Relaxed surfaces of NbLiAl2O6 (R3)

Miller indices refer to the conventional cell with roughly a = 4.9 Å, c = 13.6 Å. A slab's termination, or an adsorbate's site, needn't be the most stable one. Unless it was free, the lattice is the bulk crystal's, which may come from another functional.

A (01-15) slab (10 Al, 5 Li, 5 Nb and 30 O atoms), relaxed in r2SCAN with the first 18 atoms held:
50
Lattice="4.955 0 0 2.4775 8.4293 0 0 0 25.8052" pbc="T T F"
O 3.903 1.773 11.188
Nb 4.955 3.362 11.249
Li 4.955 0.086 11.402
O 5.784 5.238 11.602
O 1.864 0.58 11.932
O 3.324 4.059 12.337
Al 2.478 2.413 12.43
Al 2.478 5.738 12.355
O 6.62 7.463 12.897
O 5.757 2.841 13.097
O 3.903 6.562 13.459
Nb 4.955 8.15 13.52
Li 4.955 4.875 13.674
O 3.307 1.597 13.873
O 1.864 5.368 14.203
O 0.846 0.418 14.608
Al 4.955 2.097 14.626
Al 2.478 7.201 14.701
O 7.024 8.211 7.322
O 5.387 3.015 7.593
O 3.689 5.922 7.842
Al 4.739 1.436 8.079
Al 4.82 4.568 8.095
O 3.138 1.75 8.622
Nb 2.454 7.079 8.702
Li 2.159 3.294 8.751
O 6.128 5.546 8.784
O 0.786 0.482 9.329
O 4.234 4.275 9.754
Al 2.451 0.934 10.028
O 5.759 7.707 9.964
Al 4.976 6.121 10.27
O 1.628 2.679 10.617
O 3.263 6.527 10.715
O 4.086 3.786 15.107
O 5.784 7.631 15.37
Nb 2.531 4.479 15.822
Li 2.38 1.254 15.889
O 1.307 2.943 15.949
O 3.306 6.42 16.147
O 4.19 1.577 16.337
Al 5.006 6.966 16.844
O 5.734 5.274 17.084
Al 4.935 3.623 17.217
O 1.663 0.099 17.402
O 3.292 4.244 17.587
Nb 4.936 0.744 17.794
Li 2.251 5.849 18.179
O 6.386 7.644 18.2
O 5.178 2.424 18.594

A (10-14) slab (8 Al, 4 Li, 4 Nb and 24 O atoms), relaxed in r2SCAN with the first 18 atoms held:
40
Lattice="4.955 0 0 0 7.2553 0 0 0 25.2376" pbc="T T F"
O 1.864 2.838 10.797
O 3.28 6.539 10.912
Al 2.478 0.975 11.085
Nb 2.478 4.624 11.058
Li 0 2.51 11.442
Al 0 6.059 11.543
O 0.829 0.439 11.813
O 4.143 4.275 11.917
O 1.425 5.112 12.57
O 3.324 1.535 12.667
O 4.342 6.222 13.435
O 0.802 2.668 13.55
Nb 0 0.752 13.696
Al 0 4.359 13.724
Li 2.478 5.894 14.081
Al 2.478 2.188 14.181
O 3.307 3.823 14.452
O 1.665 0.403 14.556
O 3.451 2.132 7.396
O 4.461 6.576 8.009
O 0.735 3.348 8.183
Nb 4.734 1.206 8.355
Al 4.844 4.863 8.641
Al 2.335 2.743 8.738
Li 2.494 6.466 8.89
O 1.647 1.011 8.968
O 3.191 4.366 9.064
O 3.925 1.625 9.938
O 0.851 5.472 10.012
O 3.949 1.254 15.141
O 0.867 4.94 15.247
O 1.954 2.225 16.231
Al 2.191 0.342 16.291
O 3.268 6.149 16.288
Nb 2.464 4.131 16.489
Al 0.035 5.595 16.812
Li 0.073 1.932 16.882
O 0.699 7.235 17.095
O 4.134 3.918 17.203
O 1.41 4.764 17.796

A (2-1-16) slab (14 Al, 7 Li, 7 Nb and 42 O atoms), relaxed in r2SCAN with the first 30 atoms held:
70
Lattice="7.2553 0 0 -3.3841 7.887 0 0 0 25.4455" pbc="T T F"
Li -0.874 2.738 10.705
O 2.022 7.083 10.748
O 4.311 1.833 10.777
Al 2.675 2.704 10.8
O 3.155 4.494 10.766
O -0.546 5.867 11.131
Nb 1.24 5.201 11.172
Al 4.846 5.192 11.198
O 1.728 1.017 11.291
O 0.891 3.344 11.425
O 6.539 1.277 12.424
O 5.406 3.865 12.405
O 4.311 6.502 12.435
Li -0.874 7.407 12.363
Al 2.675 7.374 12.458
Nb 4.624 1.984 12.829
O 2.838 2.649 12.789
Al 0.975 1.975 12.855
O 1.728 5.687 12.949
O 4.275 0.127 13.082
Li 2.51 4.19 14.021
O 1.535 0.648 14.063
O 0.439 3.285 14.093
Al -1.196 4.156 14.115
O -0.716 5.946 14.081
O 2.838 7.319 14.446
Al 0.975 6.644 14.513
Nb -2.632 6.653 14.487
O 5.112 2.469 14.607
O 4.275 4.796 14.74
O 4.929 2.309 7.083
Li 3.79 0.585 7.237
O -1.322 5.612 7.406
O 0.851 0.622 7.544
O -0.023 3.184 7.452
Al 6.518 1.497 7.625
O 3.13 4.465 7.613
Nb 5.011 4.06 7.786
O 5.444 0.024 7.925
Al 1.494 3.776 8.125
Li 2.938 6.299 8.345
O 2.118 2.454 9.13
O 0.927 5.165 9.123
Al -0.719 5.991 9.116
O -0.219 7.757 9.09
Nb 1.226 0.573 9.382
O 6.66 1.361 9.537
Al 4.902 0.457 9.609
O -1.733 4.183 9.602
O -2.483 6.579 9.709
Al 2.187 1.089 15.607
Li 6.02 1.164 15.59
O 3.749 0.084 15.835
O 2.693 2.781 15.772
O 1.532 5.441 15.805
O -1.045 4.075 16.204
Al 4.341 3.478 16.32
Nb 0.806 3.615 16.272
O -2.054 7.13 16.271
O 0.526 1.617 16.434
O 4.818 2.007 17.418
O 3.884 4.829 17.437
Li -1.577 5.483 17.413
Al 0.596 0.252 17.543
Al 2.322 5.647 17.573
Nb 4.048 0.311 17.737
O 2.882 7.483 17.773
O 1.358 4.021 17.924
O 2.238 0.603 18.227
O 0.805 6.442 18.323

A (11-26) slab (14 Al, 7 Li, 7 Nb and 42 O atoms), relaxed in r2SCAN with the first 30 atoms held:
70
Lattice="7.2553 0 0 -3.3841 7.887 0 0 0 27.3154" pbc="T T F"
O 5.285 2.257 11.619
O 4.129 4.868 11.648
O 2.997 7.539 11.637
Al -1.435 4.054 11.753
Nb 2.214 4.063 11.779
O 1.865 0.675 12.07
Li 0.1 1.599 12.245
Al 3.649 1.566 12.151
O 0.428 3.572 12.23
O -0.681 5.783 12.363
O 4.129 0.198 13.306
O 2.997 2.87 13.295
O 1.901 5.474 13.276
Nb -1.17 7.28 13.437
Al 2.436 7.271 13.411
O -1.519 3.893 13.727
Al 0.265 4.783 13.808
Li 3.971 4.817 13.903
O 4.299 6.79 13.888
O 6.574 1.113 14.021
O 1.901 0.805 14.934
O 0.745 3.416 14.964
O -0.388 6.087 14.952
Al 2.436 2.602 15.069
Nb 6.085 2.611 15.095
O 2.352 7.11 15.385
Al 0.265 0.114 15.466
O 4.299 2.12 15.546
Li 3.971 0.147 15.561
O 3.19 4.331 15.679
O -1.071 4.089 7.386
O 1.459 3.747 8.294
O 0.21 6.254 8.37
Nb -1.475 5.412 8.531
Al 1.843 5.456 8.645
O 5.426 2.132 8.696
Al -0.124 3.041 8.712
O 3.782 5.136 8.749
Li 3.333 3.217 8.755
O 2.577 7.212 9.036
O 0.349 1.61 9.776
O -1.995 6.984 9.894
Nb 5.574 0.877 10.01
O -0.881 4.29 9.976
Al 1.874 0.804 10.289
O 3.731 0.423 10.436
O 1.84 5.384 10.469
Al 3.642 6.272 10.46
O 2.66 2.578 10.658
Li 0.145 6.386 10.673
O -0.369 1.416 16.58
O -1.438 3.984 16.592
O -2.63 6.668 16.588
Al -0.993 5.785 16.825
Nb 2.797 5.787 16.837
Li 0.66 3.504 17.108
O 2.395 2.539 17.165
Al 4.163 3.286 17.19
O 0.944 5.424 17.169
O -0.328 7.699 17.253
Al 6.223 1.031 18.227
O 3.631 4.697 18.2
O 4.729 2.009 18.33
O 2.291 7.227 18.388
Nb 2.467 1.099 18.486
Al 0.559 6.722 18.627
O -0.885 5.718 18.702
O 0.637 1.149 18.97
Li 4.805 5.393 19.407
O 3.383 0.168 19.79
